Relaxed structures: R-3m KLaO2(10-14) on F-43m AlP(110)

3 cells of KLaO2(10-14) on 4 of AlP(110), with [20-2-1] along [1-10]; the film is strained by +3.0% and −1.6% in the plane and −0.4% along its normal. The learned potential PET-MAD placed the film on the substrate, for up to three pairs of terminations. DFT then relaxed up to 6 Å on each side of the interface, with the rest of the substrate held and the rest of the film rigid, and the same atoms of each slab alone.

The interface (40 Al, 21 K, 21 La, 42 O and 40 P atoms), relaxed in r2SCAN+rVV10:
164
Lattice="7.7267 0 0 0 10.9272 0 0 0 50.4" pbc="T T F"
P 3.858 1.223 7.051
P 7.722 1.223 7.051
P 3.858 6.686 7.051
P 7.722 6.686 7.051
Al 1.927 2.326 7.658
Al 5.791 2.326 7.658
Al 1.927 7.79 7.658
Al 5.791 7.79 7.658
Al 3.863 0.003 9.073
Al 7.726 0.003 9.073
Al 3.863 5.467 9.073
Al 7.726 5.467 9.073
P 1.93 4.099 9.168
P 5.793 4.099 9.168
P 1.93 9.562 9.168
P 5.793 9.562 9.168
P 0 1.342 11.066
P 3.863 1.342 11.066
Al 1.933 2.717 11.105
Al 5.796 2.717 11.105
P 0 6.806 11.066
P 3.863 6.806 11.066
Al 1.933 8.181 11.105
Al 5.796 8.181 11.105
Al 0 0 13.013
Al 3.863 0 13.013
P 1.932 4.098 13.013
P 5.795 4.098 13.013
Al 0 5.464 13.013
Al 3.863 5.464 13.013
P 1.932 9.561 13.013
P 5.795 9.561 13.013
P 0 1.366 14.944
P 3.863 1.366 14.944
Al 1.932 2.732 14.944
Al 5.795 2.732 14.944
P 0 6.83 14.944
P 3.863 6.83 14.944
Al 1.932 8.195 14.944
Al 5.795 8.195 14.944
Al 0 0 16.876
Al 3.863 0 16.876
P 1.932 4.098 16.876
P 5.795 4.098 16.876
Al 0 5.464 16.876
Al 3.863 5.464 16.876
P 1.932 9.561 16.876
P 5.795 9.561 16.876
P 0 1.366 18.808
P 3.863 1.366 18.808
Al 1.932 2.732 18.808
Al 5.795 2.732 18.808
P 0 6.83 18.808
P 3.863 6.83 18.808
Al 1.932 8.195 18.808
Al 5.795 8.195 18.808
Al 3.863 0.028 20.732
Al 3.859 5.411 20.694
Al 0.002 5.451 20.75
P 1.935 9.581 20.726
P 5.803 9.593 20.714
Al 0.01 0.042 20.805
P 1.914 4.061 20.754
P 5.809 4.062 20.759
P 3.871 6.832 22.578
Al 1.912 8.177 22.626
Al 5.829 8.156 22.581
P 3.853 1.462 22.676
Al 5.878 2.738 22.743
P 0.01 6.808 22.69
Al 1.853 2.781 22.763
P 0.01 1.294 22.87
Al 3.811 10.523 24.029
Al 3.896 5.101 24.113
P 5.715 9.397 24.533
P 1.939 9.387 24.616
P 1.908 4.127 24.698
P 5.879 4.068 24.687
Al 0.038 5.65 24.778
Al 7.705 10.645 24.776
O 7.612 6.463 26.355
O 7.625 0.029 26.525
K 2.078 1.735 26.909
La 6.022 1.582 27.39
K 2.622 8.66 27.433
La 6.184 8.708 27.398
K 2.228 5.031 27.593
La 6.095 5.001 27.558
O 7.57 3.226 27.769
O 4.679 7.01 27.813
O 4.714 10.418 27.788
O 4.428 3.305 27.869
O 6.16 8.722 29.826
O 5.941 1.418 29.876
O 5.98 5.128 30.002
K 0.535 10.634 30.143
La 4.386 10.554 30.13
K 0.422 3.203 30.226
La 4.315 3.251 30.189
La 4.406 6.928 30.191
K 0.513 6.89 30.289
O 2.719 8.723 30.347
O 2.743 1.4 30.412
O 2.734 5.15 30.382
O 4.128 3.266 32.632
O 4.128 6.909 32.632
O 4.128 10.551 32.632
La 2.504 1.448 32.815
K 6.364 1.452 32.817
La 2.504 5.091 32.815
K 6.364 5.095 32.817
La 2.504 8.733 32.815
K 6.364 8.737 32.817
O 0.873 3.273 32.997
O 0.873 6.916 32.997
O 0.873 10.558 32.997
O 2.245 1.445 35.258
O 2.245 5.087 35.258
O 2.245 8.73 35.258
La 0.622 3.27 35.441
K 4.482 3.273 35.442
La 0.622 6.912 35.441
K 4.482 6.916 35.442
La 0.622 10.554 35.441
K 4.482 10.558 35.442
O 6.718 1.452 35.622
O 6.718 5.094 35.622
O 6.718 8.737 35.622
O 0.363 3.266 37.883
O 0.363 6.909 37.883
O 0.363 10.551 37.883
La 6.466 1.448 38.066
K 2.6 1.452 38.067
K 2.6 5.095 38.067
La 6.466 5.091 38.066
K 2.6 8.737 38.067
La 6.466 8.733 38.066
O 4.836 3.273 38.247
O 4.836 6.916 38.247
O 4.836 10.558 38.247
O 6.235 1.45 40.497
O 6.235 5.092 40.497
O 6.235 8.735 40.497
K 0.723 3.272 40.658
La 4.621 3.272 40.714
K 0.723 6.915 40.658
La 4.621 6.914 40.714
K 0.723 10.557 40.658
La 4.621 10.557 40.714
O 2.97 1.451 40.897
O 2.97 5.094 40.897
O 2.97 8.736 40.897
O 4.351 3.267 43.068
O 4.351 6.909 43.068
O 4.351 10.552 43.068
La 2.663 1.453 43.241
La 2.663 5.095 43.241
La 2.663 8.737 43.241
O 1.18 3.264 43.299
O 1.18 6.907 43.299
O 1.18 10.549 43.299
K 6.643 1.45 43.383
K 6.643 5.092 43.383
K 6.643 8.735 43.383

The strained slab of R-3m KLaO2(10-14) alone (21 K, 21 La and 42 O atoms), relaxed in r2SCAN+rVV10:
84
Lattice="7.7267 0 0 0 10.9272 0 0 0 30.24" pbc="T T F"
K 2.352 1.46 7.202
K 2.35 5.101 7.203
K 2.352 8.743 7.202
La 6.322 1.455 7.329
O 0.091 3.276 7.263
La 6.322 5.098 7.329
O 0.091 6.918 7.263
La 6.322 8.74 7.329
O 0.091 10.561 7.263
O 4.653 3.275 7.473
O 4.653 6.918 7.474
O 4.653 10.56 7.474
O 6.028 1.455 9.656
O 6.027 5.097 9.656
O 6.028 8.74 9.656
K 0.529 3.274 9.916
La 4.364 3.276 9.85
K 0.529 6.92 9.916
La 4.364 6.918 9.85
K 0.53 10.56 9.915
La 4.365 10.561 9.85
O 2.76 1.454 10.047
O 2.76 5.097 10.047
O 2.76 8.739 10.047
O 4.146 3.271 12.319
O 4.146 6.914 12.319
O 4.146 10.556 12.319
La 2.522 1.454 12.502
K 6.382 1.457 12.503
La 2.522 5.096 12.502
K 6.382 5.1 12.503
La 2.522 8.738 12.502
K 6.382 8.742 12.503
O 0.891 3.278 12.683
O 0.891 6.921 12.683
O 0.891 10.563 12.683
O 2.264 1.45 14.944
O 2.264 5.093 14.944
O 2.264 8.735 14.944
La 0.64 3.275 15.127
K 4.5 3.279 15.128
La 0.64 6.917 15.127
K 4.5 6.921 15.128
La 0.64 10.559 15.127
K 4.5 10.563 15.128
O 6.736 1.457 15.308
O 6.736 5.1 15.308
O 6.736 8.742 15.308
O 0.382 3.271 17.569
O 0.382 6.914 17.569
O 0.382 10.556 17.569
K 2.618 1.457 17.753
La 6.484 1.454 17.752
K 2.618 5.1 17.753
La 6.484 5.096 17.752
K 2.618 8.742 17.753
La 6.484 8.738 17.752
O 4.854 3.278 17.933
O 4.854 6.921 17.933
O 4.854 10.563 17.933
O 6.253 1.455 20.183
O 6.253 5.097 20.183
O 6.253 8.74 20.183
K 0.741 3.277 20.345
K 0.741 6.92 20.345
K 0.741 10.562 20.345
La 4.639 3.277 20.4
La 4.639 6.92 20.4
La 4.639 10.562 20.4
O 2.988 1.457 20.584
O 2.988 5.099 20.584
O 2.988 8.741 20.584
O 4.37 3.272 22.754
O 4.37 6.914 22.754
O 4.37 10.557 22.754
La 2.681 1.458 22.927
La 2.681 5.1 22.927
La 2.681 8.743 22.927
O 1.198 3.27 22.985
O 1.198 6.912 22.985
O 1.198 10.555 22.985
K 6.661 1.455 23.07
K 6.661 5.098 23.07
K 6.661 8.74 23.07
